Relaxed structures from a DFT study of interstitial Pt inside the layer in free-standing monolayer 2H-WSe2

They can include metastable forms and reference structures, such as a clean host or a free molecule. Learned potentials proposed many of the starting structures, and made any amorphous part.

A slab (PtSe72W36, charge -1, net moment 1 μB), relaxed in HSE06:
109
Lattice="19.7233 0 0 -9.8616 17.0809 0 0 0 19" pbc="T T F"
Se 16.238 2.511 7.539
Se 8.646 15.66 7.539
Se 0.156 1.992 7.784
Pt 17.658 0.71 7.918
Se -1.628 4.991 7.85
Se -8.001 16.028 7.851
Se 3.369 1.903 7.962
Se 13.068 1.879 8.021
Se 1.684 4.82 7.962
Se 14.701 4.906 8.006
Se -3.308 7.688 8.035
Se 0.014 7.679 8.028
Se 9.95 13.132 8.007
Se -6.505 13.225 8.035
Se 6.514 13.232 8.023
Se -4.853 16.107 8.027
Se 4.791 16.055 8.006
Se 6.604 1.901 8.057
Se 9.839 1.902 8.075
Se 4.955 4.764 8.051
Se 8.219 4.756 8.09
Se 11.475 4.768 8.082
Se 3.3 7.624 8.058
Se 6.58 7.594 8.091
Se 9.86 7.595 8.112
Se 13.125 7.636 8.091
Se -4.921 10.448 8.086
Se 4.919 10.425 8.077
Se 8.219 10.407 8.084
Se 11.527 10.402 8.091
Se -1.642 10.473 8.074
Se 1.635 10.456 8.073
Se -3.261 13.276 8.073
Se -0.009 13.284 8.086
Se 3.241 13.254 8.073
Se -1.638 16.123 8.072
Se 1.589 16.115 8.072
W -1.669 3.046 9.357
W -9.706 16.965 9.358
W 1.684 2.875 9.561
W 14.739 2.926 9.569
W -0.001 5.739 9.623
W -3.276 5.759 9.631
W -8.16 14.217 9.631
W 8.255 14.155 9.57
W -6.54 17.064 9.623
W 6.587 0.003 9.722
W 9.836 0.003 9.741
W 4.939 2.846 9.688
W 8.211 2.853 9.743
W 11.486 2.854 9.722
W 3.286 5.709 9.689
W 6.57 5.696 9.744
W 13.116 5.743 9.739
W 4.929 8.539 9.744
W -4.936 8.562 9.747
W -1.644 8.57 9.714
W 1.649 8.557 9.723
W 9.884 11.34 9.74
W -6.562 11.378 9.747
W -3.28 11.396 9.75
W -0.004 11.393 9.749
W 3.274 11.372 9.742
W 6.567 11.374 9.723
W -4.91 14.226 9.714
W -1.645 14.236 9.749
W 1.621 14.226 9.749
W 4.882 14.213 9.714
W 6.341 16.95 9.699
W 3.24 17.056 9.713
W 9.851 5.697 9.763
W 8.212 8.536 9.764
W 11.506 8.545 9.776
Se -0.088 1.852 10.991
Se 16.457 1.937 11.072
Se 8.259 16.137 11.074
Se -1.639 4.721 11.233
Se -8.24 16.154 11.234
Se 3.236 1.892 11.283
Se 13.191 1.922 11.32
Se 1.609 4.711 11.283
Se 14.817 4.748 11.303
Se 6.613 13.317 11.321
Se 9.873 13.311 11.304
Se -4.953 16.146 11.35
Se 6.55 1.901 11.384
Se 9.859 1.905 11.4
Se 4.9 4.731 11.367
Se 8.201 4.742 11.415
Se 11.507 4.739 11.406
Se -3.273 7.582 11.366
Se -0.002 7.572 11.35
Se 3.274 7.576 11.385
Se 6.56 7.585 11.416
Se 9.853 7.591 11.432
Se 13.158 7.602 11.429
Se -4.921 10.448 11.417
Se -1.642 10.435 11.407
Se 1.637 10.429 11.407
Se 4.932 10.44 11.402
Se 8.21 10.449 11.407
Se 11.516 10.448 11.429
Se -6.58 13.309 11.367
Se -3.293 13.296 11.407
Se -0.009 13.285 11.417
Se 3.276 13.265 11.4
Se -1.66 16.139 11.406
Se 1.615 16.14 11.399
Se 4.818 16.072 11.461

A slab (PtSe72W36, charge -1, net moment 1 μB), relaxed in HSE06:
109
Lattice="19.7233 0 0 -9.8616 17.0809 0 0 0 19" pbc="T T F"
Se 16.24 2.507 7.537
Se 8.646 15.659 7.541
Se 0.16 1.99 7.78
Se -1.627 4.989 7.85
Se -7.997 16.024 7.848
Pt 17.661 0.708 7.931
Se 3.371 1.899 7.962
Se 13.069 1.875 8.021
Se 1.686 4.817 7.963
Se 14.701 4.902 8.005
Se -3.307 7.685 8.035
Se 0.015 7.675 8.029
Se 9.951 13.129 8.005
Se -6.504 13.222 8.035
Se 6.514 13.228 8.022
Se -4.851 16.104 8.027
Se 4.788 16.051 8.003
Se 6.606 1.897 8.058
Se 9.84 1.898 8.076
Se 4.956 4.76 8.051
Se 8.22 4.752 8.091
Se 11.476 4.764 8.082
Se 3.301 7.62 8.058
Se 6.581 7.59 8.091
Se 9.86 7.591 8.111
Se 13.126 7.632 8.09
Se -4.92 10.445 8.086
Se 4.92 10.421 8.077
Se 8.22 10.403 8.083
Se 11.528 10.398 8.09
Se -1.641 10.469 8.074
Se 1.636 10.451 8.074
Se 3.241 13.249 8.073
Se -3.26 13.272 8.074
Se -0.008 13.28 8.087
Se -1.636 16.119 8.073
Se 1.589 16.111 8.073
W -1.668 3.045 9.356
W -9.701 16.962 9.354
W 1.686 2.871 9.56
W 14.739 2.922 9.568
W 0 5.735 9.624
W -3.276 5.755 9.631
W -8.159 14.214 9.63
W 8.256 14.151 9.569
W -6.538 17.06 9.622
W 6.589 -0.001 9.723
W 9.837 -0.001 9.742
W 4.94 2.842 9.689
W 8.213 2.849 9.744
W 11.487 2.849 9.722
W 3.287 5.705 9.69
W 6.571 5.692 9.744
W 13.117 5.739 9.738
W 4.93 8.535 9.744
W -4.935 8.559 9.746
W -1.643 8.566 9.715
W 1.65 8.553 9.724
W 9.885 11.338 9.738
W -6.561 11.375 9.746
W -3.279 11.392 9.75
W -0.003 11.389 9.75
W 3.274 11.367 9.743
W 6.568 11.371 9.722
W -4.908 14.222 9.714
W -1.644 14.232 9.75
W 1.622 14.222 9.75
W 4.882 14.209 9.714
W 6.337 16.943 9.698
W 3.241 17.052 9.713
W 9.852 5.694 9.763
W 8.213 8.533 9.763
W 11.506 8.541 9.775
Se -0.087 1.848 10.989
Se 16.457 1.932 11.07
Se 8.261 16.135 11.07
Se -1.639 4.717 11.234
Se -8.238 16.151 11.233
Se 3.237 1.888 11.283
Se 13.193 1.919 11.32
Se 1.61 4.706 11.284
Se 14.818 4.744 11.302
Se 6.614 13.313 11.321
Se 9.874 13.308 11.303
Se -4.951 16.142 11.35
Se 6.551 1.898 11.385
Se 9.861 1.901 11.401
Se 4.901 4.728 11.368
Se 8.203 4.738 11.416
Se 11.508 4.735 11.406
Se -3.273 7.578 11.366
Se -0.002 7.569 11.351
Se 3.275 7.572 11.385
Se 6.561 7.582 11.416
Se 9.854 7.587 11.432
Se 13.159 7.599 11.428
Se -4.921 10.444 11.417
Se -1.641 10.431 11.408
Se 1.638 10.425 11.408
Se 4.933 10.436 11.402
Se 8.211 10.446 11.406
Se 11.516 10.444 11.428
Se -6.579 13.305 11.366
Se -3.293 13.292 11.407
Se -0.008 13.281 11.418
Se 3.277 13.261 11.4
Se -1.659 16.135 11.408
Se 1.617 16.136 11.4
Se 4.817 16.067 11.463

A slab (PtSe72W36), relaxed in HSE06:
109
Lattice="19.7233 0 0 -9.8616 17.0809 0 0 0 19" pbc="T T F"
Pt 18.075 0.948 6.993
Se -0.016 1.894 8.663
Se 3.288 1.901 8.682
Se 6.573 1.901 8.681
Se 9.857 1.901 8.681
Se 13.142 1.901 8.682
Se 16.446 1.894 8.664
Se -1.647 4.745 8.68
Se 4.929 4.748 8.683
Se 8.215 4.748 8.682
Se 11.501 4.748 8.683
Se 1.643 4.751 8.682
Se 14.787 4.751 8.682
Se -3.291 7.594 8.681
Se -0.003 7.594 8.681
Se 3.285 7.596 8.681
Se 6.571 7.594 8.682
Se 9.858 7.594 8.682
Se 13.145 7.596 8.681
Se -4.934 10.441 8.68
Se -1.647 10.441 8.68
Se 1.64 10.441 8.68
Se 4.927 10.44 8.681
Se 8.215 10.44 8.683
Se 11.503 10.44 8.681
Se -6.578 13.288 8.681
Se -3.291 13.288 8.68
Se -0.003 13.288 8.68
Se 3.285 13.289 8.681
Se 6.57 13.284 8.682
Se 9.86 13.284 8.682
Se -8.223 16.136 8.68
Se -4.935 16.135 8.681
Se -1.647 16.135 8.68
Se 1.641 16.135 8.681
Se 4.93 16.136 8.68
Se 8.215 16.15 8.664
W 0 0.001 10.344
W 3.282 0.003 10.343
W 6.572 0.003 10.342
W 9.858 0.003 10.342
W 13.148 0.003 10.343
W 16.43 0.001 10.344
W 4.931 2.849 10.344
W 8.215 2.85 10.343
W 11.498 2.849 10.344
W -1.647 2.854 10.344
W 1.654 2.858 10.347
W 14.775 2.858 10.347
W -3.289 5.695 10.342
W -0.004 5.695 10.342
W 3.285 5.7 10.344
W 6.572 5.697 10.344
W 9.858 5.697 10.344
W 13.144 5.7 10.344
W -4.935 8.544 10.342
W -1.647 8.544 10.342
W 1.641 8.544 10.342
W 4.927 8.544 10.343
W 8.215 8.543 10.344
W 11.502 8.544 10.343
W -6.578 11.39 10.342
W -3.29 11.39 10.341
W -0.004 11.391 10.341
W 3.284 11.39 10.342
W 6.569 11.387 10.344
W 9.861 11.387 10.344
W -8.222 14.239 10.343
W -4.933 14.237 10.342
W -1.647 14.237 10.341
W 1.64 14.237 10.342
W 4.928 14.239 10.343
W 8.215 14.221 10.347
Se 0.003 1.905 11.998
Se 3.289 1.901 12.007
Se 6.573 1.9 12.005
Se 9.857 1.9 12.005
Se 13.141 1.901 12.007
Se 16.427 1.905 11.998
Se -1.647 4.75 12.006
Se 4.928 4.748 12.005
Se 8.215 4.747 12.005
Se 11.502 4.748 12.005
Se 1.643 4.752 12.007
Se 14.786 4.752 12.007
Se -3.29 7.595 12.003
Se -0.004 7.595 12.003
Se 3.284 7.597 12.005
Se 6.571 7.595 12.005
Se 9.859 7.595 12.005
Se 13.146 7.597 12.005
Se -4.933 10.442 12.003
Se -1.647 10.442 12.003
Se 1.639 10.442 12.003
Se 4.926 10.44 12.005
Se 8.215 10.441 12.005
Se 11.504 10.44 12.005
Se -6.577 13.288 12.003
Se -3.29 13.288 12.003
Se -0.004 13.288 12.003
Se 3.284 13.288 12.003
Se 6.569 13.284 12.007
Se 9.861 13.283 12.007
Se -8.219 16.134 12.006
Se -4.934 16.135 12.003
Se -1.647 16.134 12.003
Se 1.64 16.135 12.003
Se 4.926 16.134 12.006
Se 8.215 16.128 11.998

A slab (PtSe72W36, charge -2, net moment 2 μB), relaxed in HSE06:
109
Lattice="19.7233 0 0 -9.8616 17.0809 0 0 0 19" pbc="T T F"
Se 16.244 2.465 7.5
Se 8.614 15.682 7.501
Se 0.175 1.999 7.727
Se -1.636 5.002 7.785
Se -7.991 16.01 7.786
Se 3.377 1.897 7.913
Se 1.688 4.823 7.913
Se 4.793 16.052 7.939
Pt 17.719 0.741 8.033
Se 6.612 1.896 8.013
Se 9.847 1.894 8.036
Se 13.08 1.858 7.997
Se 4.959 4.761 8.006
Se 11.485 4.755 8.048
Se 14.711 4.884 7.969
Se 3.305 7.625 8.013
Se 13.128 7.628 8.048
Se -3.309 7.685 7.992
Se 0.015 7.679 7.981
Se -4.921 10.444 8.042
Se 4.92 10.427 8.037
Se 8.217 10.415 8.048
Se 11.527 10.402 8.048
Se -1.642 10.469 8.028
Se 1.635 10.455 8.03
Se 9.941 13.145 7.97
Se -6.504 13.219 7.992
Se 6.505 13.245 7.997
Se -3.26 13.27 8.028
Se -0.009 13.279 8.044
Se 3.241 13.254 8.043
Se -4.847 16.101 7.981
Se -1.634 16.116 8.029
Se 1.594 16.107 8.043
Se 8.226 4.752 8.05
Se 6.585 7.595 8.05
Se 9.863 7.592 8.072
W -1.648 3.088 9.317
W -9.655 16.956 9.317
W 1.693 2.875 9.509
W 14.751 2.911 9.536
W 8.254 14.166 9.537
W 4.946 2.841 9.641
W -0.006 5.739 9.572
W 3.29 5.709 9.641
W -3.267 5.757 9.587
W -8.153 14.219 9.587
W -6.537 17.052 9.572
W 8.217 2.847 9.701
W 11.489 2.839 9.688
W 6.574 5.693 9.7
W 9.857 5.693 9.723
W 13.126 5.738 9.699
W 4.931 8.539 9.702
W 8.215 8.537 9.723
W 11.509 8.542 9.733
W -4.936 8.56 9.703
W -1.643 8.568 9.668
W 1.65 8.556 9.677
W 9.889 11.345 9.699
W -6.56 11.373 9.704
W -3.28 11.391 9.705
W -0.006 11.388 9.706
W 3.27 11.362 9.703
W 6.56 11.377 9.688
W -4.906 14.22 9.668
W -1.646 14.228 9.706
W 1.613 14.216 9.714
W 4.863 14.229 9.692
W 6.252 16.892 9.724
W 3.249 17.024 9.691
W -3.27 17.078 9.676
W -0.03 17.078 9.703
Se -0.079 1.852 10.929
Se 16.488 1.931 11.028
Se 8.274 16.159 11.029
Se 3.24 1.888 11.232
Se -1.633 4.733 11.207
Se 1.611 4.708 11.232
Se -8.223 16.147 11.207
Se 6.552 1.896 11.338
Se 13.199 1.911 11.286
Se 4.901 4.727 11.319
Se 14.828 4.739 11.262
Se -3.272 7.58 11.322
Se 0 7.569 11.301
Se 3.275 7.573 11.338
Se -6.576 13.304 11.322
Se 6.611 13.322 11.286
Se 9.875 13.318 11.262
Se -4.95 16.142 11.301
Se 9.86 1.898 11.364
Se 8.205 4.738 11.371
Se 11.515 4.731 11.364
Se 6.563 7.583 11.371
Se 9.857 7.588 11.389
Se 13.162 7.598 11.386
Se -4.92 10.444 11.374
Se -1.643 10.429 11.363
Se 1.633 10.421 11.365
Se 4.93 10.437 11.364
Se 11.518 10.446 11.386
Se 8.212 10.453 11.364
Se -3.295 13.289 11.363
Se -0.017 13.275 11.379
Se 3.263 13.25 11.366
Se -1.664 16.131 11.365
Se 1.602 16.128 11.365
Se 4.772 16.04 11.5

A slab (PtSe72W36, charge +2), relaxed in r2SCAN+rVV10:
109
Lattice="19.7951 0 0 -9.8975 17.143 0 0 0 19" pbc="T T F"
Se 16.273 2.632 7.515
Se 0.17 1.99 7.802
Se -1.607 5.052 7.847
Se 8.465 15.736 7.757
Se 4.853 16.05 7.937
Se -8.099 16.093 7.896
Pt 17.691 0.857 7.951
Se 3.374 1.915 7.994
Se 13.125 1.91 7.977
Se 1.7 4.846 7.997
Se 14.755 4.995 7.986
Se 6.623 1.909 8.066
Se 9.871 1.91 8.06
Se 4.976 4.782 8.083
Se 8.247 4.775 8.109
Se 11.509 4.794 8.082
Se 3.321 7.649 8.103
Se 6.606 7.614 8.135
Se 9.887 7.623 8.142
Se -3.315 7.741 8.061
Se 0.029 7.714 8.071
Se 13.161 7.686 8.112
Se 4.943 10.438 8.132
Se 8.246 10.425 8.144
Se 11.553 10.446 8.13
Se -4.951 10.503 8.112
Se -1.644 10.519 8.101
Se 1.651 10.487 8.112
Se 6.562 13.212 8.092
Se 9.943 13.191 8.085
Se -6.564 13.287 8.08
Se -3.285 13.329 8.09
Se -0.005 13.327 8.094
Se 3.278 13.274 8.102
Se -4.899 16.174 8.052
Se -1.646 16.182 8.074
Se 1.618 16.166 8.06
W -1.674 3.128 9.376
W 14.773 2.981 9.534
W -9.78 17.025 9.455
W 1.689 2.898 9.603
W -3.28 5.779 9.645
W 6.484 16.827 9.618
W 6.61 0.008 9.735
W 9.892 0.011 9.731
W 4.962 2.853 9.72
W 11.535 2.855 9.709
W 0.004 5.748 9.664
W 3.301 5.726 9.735
W 13.163 5.763 9.746
W -1.645 8.613 9.75
W 8.247 14.183 9.709
W -8.23 14.284 9.696
W -4.936 14.286 9.742
W 4.941 14.257 9.741
W -6.605 17.138 9.655
W 3.336 17.123 9.655
W 8.248 2.856 9.755
W 6.599 5.706 9.785
W 9.893 5.712 9.787
W 8.243 8.547 9.82
W -4.96 8.607 9.775
W 1.667 8.588 9.774
W 4.952 8.553 9.804
W 11.538 8.573 9.814
W -3.297 11.446 9.778
W 0.004 11.442 9.781
W 3.292 11.399 9.793
W 6.589 11.378 9.804
W 9.912 11.373 9.803
W 13.196 11.423 9.788
W -1.648 14.292 9.76
W 1.643 14.276 9.751
Se -0.107 1.895 11.042
Se 16.507 1.874 10.976
Se 8.295 16.184 11.223
Se 3.251 1.904 11.324
Se 13.266 1.924 11.29
Se -1.659 4.748 11.287
Se 1.62 4.731 11.337
Se 14.875 4.765 11.313
Se -8.28 16.223 11.308
Se 6.588 1.901 11.411
Se 9.915 1.903 11.406
Se 4.926 4.737 11.415
Se 8.246 4.74 11.447
Se 11.559 4.734 11.418
Se -3.29 7.614 11.393
Se -0.004 7.603 11.395
Se 3.286 7.592 11.447
Se -1.648 10.488 11.445
Se 3.292 13.327 11.429
Se 6.597 13.315 11.426
Se 9.917 13.331 11.4
Se -6.605 13.364 11.411
Se -3.301 13.358 11.435
Se 0.001 13.355 11.439
Se -4.975 16.217 11.373
Se -1.645 16.207 11.413
Se 1.679 16.222 11.364
Se 4.903 16.17 11.427
Se 6.59 7.587 11.479
Se 9.898 7.593 11.483
Se 13.208 7.62 11.458
Se 4.933 10.45 11.478
Se -4.941 10.494 11.456
Se 1.637 10.472 11.461
Se 8.249 10.452 11.485
Se 11.564 10.472 11.485

A slab (PtSe72W36, charge +2), relaxed in rev-vdW-DF2:
109
Lattice="19.8263 0 0 -9.9132 17.1701 0 0 0 19" pbc="T T F"
Se 16.291 2.655 7.483
Se 8.474 15.751 7.746
Se 0.18 1.99 7.796
Se -1.608 5.063 7.834
Pt 17.706 0.864 7.936
Se -8.116 16.117 7.891
Se 4.862 16.07 7.932
Se 3.381 1.917 7.989
Se 13.144 1.909 7.966
Se 1.704 4.855 7.99
Se 14.774 5.012 7.975
Se -4.908 16.198 8.045
Se 6.633 1.911 8.06
Se 9.886 1.912 8.053
Se 4.984 4.79 8.079
Se 8.259 4.782 8.105
Se 11.525 4.801 8.074
Se 6.616 7.625 8.132
Se 9.901 7.635 8.138
Se 0.031 7.728 8.064
Se 3.328 7.661 8.098
Se 13.178 7.698 8.107
Se -3.322 7.755 8.052
Se 8.258 10.44 8.141
Se -4.962 10.519 8.106
Se -1.648 10.536 8.094
Se 1.654 10.502 8.106
Se 4.951 10.454 8.129
Se 11.568 10.461 8.127
Se 6.571 13.231 8.091
Se 9.957 13.209 8.083
Se -6.577 13.306 8.074
Se -3.292 13.349 8.083
Se -0.006 13.347 8.088
Se 3.283 13.292 8.095
Se -1.65 16.206 8.067
Se 1.619 16.188 8.05
W -1.675 3.129 9.375
W 14.798 2.987 9.533
W -9.809 17.052 9.462
W 1.694 2.904 9.614
W -3.286 5.787 9.648
W 6.512 16.84 9.626
W 6.62 0.007 9.745
W 9.909 0.009 9.739
W 4.97 2.857 9.732
W 11.553 2.86 9.716
W 3.307 5.734 9.747
W 0.005 5.758 9.673
W 8.259 14.209 9.725
W -8.244 14.304 9.708
W 3.339 17.148 9.66
W -6.616 17.164 9.665
W 8.26 2.858 9.766
W 6.609 5.714 9.797
W 9.909 5.72 9.798
W 13.18 5.77 9.757
W -4.968 8.619 9.785
W -1.648 8.624 9.758
W 1.669 8.601 9.785
W 4.96 8.565 9.818
W 8.255 8.559 9.834
W 11.554 8.585 9.828
W 3.297 11.417 9.806
W 6.599 11.394 9.819
W 9.925 11.387 9.818
W 13.214 11.441 9.8
W -3.303 11.463 9.788
W 0.003 11.459 9.791
W -4.946 14.308 9.752
W -1.652 14.313 9.77
W 1.647 14.298 9.761
W 4.945 14.276 9.753
Se 16.536 1.872 10.987
Se -0.113 1.9 11.061
Se 13.293 1.926 11.309
Se -1.663 4.75 11.306
Se 14.901 4.768 11.335
Se 8.312 16.21 11.261
Se -8.299 16.251 11.331
Se 3.256 1.906 11.352
Se 6.599 1.902 11.439
Se 9.933 1.904 11.431
Se 1.621 4.739 11.364
Se 4.933 4.743 11.443
Se 11.577 4.738 11.446
Se -3.296 7.622 11.417
Se -0.006 7.613 11.421
Se -6.617 13.385 11.439
Se 9.932 13.351 11.429
Se -4.984 16.242 11.399
Se -1.647 16.231 11.438
Se 1.683 16.247 11.389
Se 4.913 16.198 11.448
Se 8.259 4.745 11.475
Se 3.29 7.603 11.476
Se 6.599 7.597 11.509
Se 9.913 7.603 11.513
Se 13.23 7.629 11.485
Se -4.949 10.51 11.483
Se -1.652 10.503 11.47
Se 1.637 10.487 11.488
Se 4.939 10.465 11.508
Se 8.261 10.467 11.517
Se 11.582 10.487 11.515
Se 3.295 13.347 11.458
Se 6.605 13.336 11.455
Se -3.308 13.378 11.461
Se 0 13.375 11.464

A slab (PtSe72W36, charge +1, net moment 1 μB), relaxed in r2SCAN+rVV10:
109
Lattice="19.7951 0 0 -9.8975 17.143 0 0 0 19" pbc="T T F"
Se 16.275 2.623 7.505
Se 0.176 1.992 7.81
Se 8.46 15.734 7.754
Se -1.612 5.051 7.868
Se -8.102 16.094 7.914
Pt 17.7 0.861 7.966
Se 3.373 1.914 8.007
Se 13.125 1.906 7.985
Se 1.697 4.846 8.012
Se 14.756 4.989 8.001
Se 4.848 16.044 7.956
Se 6.621 1.91 8.082
Se 9.872 1.909 8.073
Se 4.973 4.782 8.097
Se 8.246 4.775 8.122
Se 11.512 4.795 8.096
Se 3.318 7.648 8.118
Se 6.604 7.615 8.15
Se -3.316 7.743 8.074
Se 0.026 7.716 8.083
Se 13.162 7.685 8.125
Se 4.943 10.439 8.146
Se 11.553 10.447 8.146
Se -4.951 10.502 8.128
Se -1.646 10.519 8.116
Se 1.65 10.487 8.128
Se 6.559 13.216 8.102
Se 9.945 13.19 8.091
Se -6.563 13.286 8.091
Se -3.286 13.33 8.106
Se -0.005 13.327 8.11
Se 3.272 13.271 8.11
Se -4.898 16.173 8.063
Se -1.647 16.181 8.087
Se 1.617 16.164 8.072
Se 9.889 7.624 8.155
Se 8.245 10.427 8.156
W -1.667 3.115 9.386
W 14.778 2.971 9.54
W -9.787 17.036 9.463
W 1.689 2.896 9.615
W 6.493 16.839 9.617
W 6.609 0.006 9.748
W 9.89 0.009 9.742
W 4.958 2.853 9.733
W 11.538 2.853 9.717
W 3.301 5.725 9.749
W -3.284 5.788 9.658
W 0.003 5.758 9.678
W 8.254 14.175 9.713
W -8.227 14.275 9.706
W -6.597 17.135 9.668
W 3.331 17.124 9.666
W 8.25 2.857 9.767
W 6.598 5.706 9.797
W 9.891 5.71 9.798
W 13.166 5.765 9.759
W 8.244 8.548 9.832
W -4.96 8.604 9.788
W -1.647 8.611 9.764
W 1.662 8.588 9.788
W 4.949 8.553 9.817
W 11.54 8.573 9.827
W -6.598 11.426 9.801
W -3.296 11.447 9.793
W 0.001 11.442 9.795
W 3.293 11.403 9.806
W 6.588 11.381 9.814
W 9.909 11.375 9.815
W 4.924 14.249 9.75
W -4.94 14.287 9.755
W -1.647 14.293 9.774
W 1.646 14.275 9.765
Se 16.511 1.874 10.983
Se -0.104 1.897 11.056
Se 8.293 16.176 11.223
Se 3.249 1.902 11.337
Se 13.27 1.922 11.298
Se -1.66 4.749 11.291
Se 1.617 4.73 11.347
Se 14.877 4.757 11.32
Se -8.283 16.222 11.311
Se 6.588 1.902 11.421
Se 9.918 1.903 11.414
Se 4.925 4.736 11.427
Se 11.561 4.733 11.426
Se -3.292 7.616 11.409
Se -0.006 7.604 11.411
Se 3.289 13.326 11.445
Se 6.598 13.323 11.43
Se 9.916 13.332 11.411
Se -6.606 13.365 11.424
Se -3.302 13.36 11.446
Se -4.974 16.217 11.387
Se -1.645 16.207 11.425
Se 1.68 16.223 11.376
Se 4.904 16.168 11.427
Se 8.245 4.739 11.458
Se 3.284 7.592 11.459
Se 6.589 7.588 11.489
Se 9.899 7.593 11.493
Se 13.208 7.619 11.471
Se -4.941 10.494 11.468
Se -1.649 10.488 11.458
Se 1.637 10.473 11.472
Se 4.936 10.453 11.488
Se 8.247 10.455 11.495
Se 11.562 10.473 11.494
Se 0.002 13.355 11.451

A slab (PtSe72W36, charge +1, net moment 1 μB), relaxed in rev-vdW-DF2:
109
Lattice="19.8263 0 0 -9.9132 17.1701 0 0 0 19" pbc="T T F"
Se 16.293 2.648 7.475
Se 8.467 15.751 7.749
Se 0.188 1.992 7.805
Pt 17.717 0.87 7.938
Se -1.614 5.061 7.854
Se -8.119 16.117 7.908
Se 4.858 16.063 7.947
Se 3.38 1.916 8.001
Se 13.145 1.905 7.973
Se 1.701 4.854 8.004
Se 14.776 5.005 7.99
Se 6.632 1.912 8.075
Se 9.887 1.911 8.065
Se 4.982 4.788 8.092
Se 8.259 4.781 8.116
Se 11.53 4.802 8.088
Se 6.615 7.626 8.145
Se 0.028 7.728 8.074
Se 3.325 7.66 8.111
Se 13.181 7.697 8.118
Se -3.322 7.757 8.063
Se -4.961 10.519 8.12
Se -1.649 10.535 8.107
Se 1.653 10.502 8.121
Se 4.952 10.454 8.142
Se 11.569 10.462 8.141
Se 6.569 13.234 8.099
Se 9.959 13.208 8.089
Se -6.576 13.306 8.084
Se -3.292 13.35 8.098
Se -0.006 13.346 8.101
Se 3.277 13.288 8.101
Se -4.907 16.197 8.056
Se -1.65 16.205 8.079
Se 1.618 16.186 8.062
Se 9.904 7.635 8.151
Se 8.258 10.442 8.153
W -1.669 3.117 9.385
W 14.802 2.978 9.539
W -9.814 17.062 9.47
W 1.694 2.902 9.626
W 6.519 16.855 9.62
W 9.907 0.007 9.749
W 4.967 2.856 9.744
W 11.558 2.857 9.724
W -3.289 5.796 9.661
W 0.003 5.765 9.684
W 8.267 14.2 9.729
W -8.242 14.297 9.717
W 3.336 17.148 9.669
W -6.609 17.161 9.677
W 6.619 0.005 9.757
W 8.263 2.859 9.776
W 3.307 5.733 9.759
W 6.609 5.713 9.808
W 9.907 5.717 9.809
W 13.185 5.773 9.769
W -4.968 8.617 9.797
W -1.649 8.624 9.771
W 1.665 8.6 9.797
W 4.957 8.565 9.828
W 8.257 8.56 9.845
W 11.558 8.585 9.839
W 3.298 11.419 9.816
W 6.6 11.397 9.827
W 9.924 11.39 9.829
W 13.216 11.443 9.812
W -3.302 11.464 9.8
W 0.001 11.458 9.803
W -4.949 14.308 9.764
W -1.65 14.314 9.782
W 1.648 14.295 9.772
W 4.93 14.268 9.76
Se 16.541 1.872 10.993
Se -0.11 1.901 11.075
Se 13.296 1.924 11.317
Se -1.664 4.751 11.311
Se 14.903 4.761 11.341
Se -8.301 16.249 11.334
Se 8.308 16.204 11.257
Se 3.254 1.903 11.363
Se 6.599 1.903 11.447
Se 9.936 1.904 11.438
Se 1.618 4.738 11.374
Se -3.296 7.625 11.431
Se -0.007 7.614 11.434
Se 9.932 13.352 11.439
Se -4.983 16.241 11.412
Se -1.647 16.231 11.449
Se 1.685 16.247 11.398
Se 4.917 16.195 11.444
Se 4.933 4.742 11.454
Se 8.259 4.744 11.485
Se 11.58 4.737 11.452
Se 3.288 7.602 11.485
Se 6.599 7.598 11.517
Se 9.915 7.602 11.521
Se 13.23 7.629 11.498
Se -4.948 10.509 11.493
Se -1.652 10.502 11.482
Se 1.638 10.487 11.497
Se 4.942 10.467 11.516
Se 8.26 10.469 11.525
Se 11.581 10.488 11.523
Se 3.292 13.345 11.471
Se 6.606 13.344 11.458
Se -6.617 13.385 11.45
Se -3.308 13.379 11.47
Se 0.001 13.375 11.474
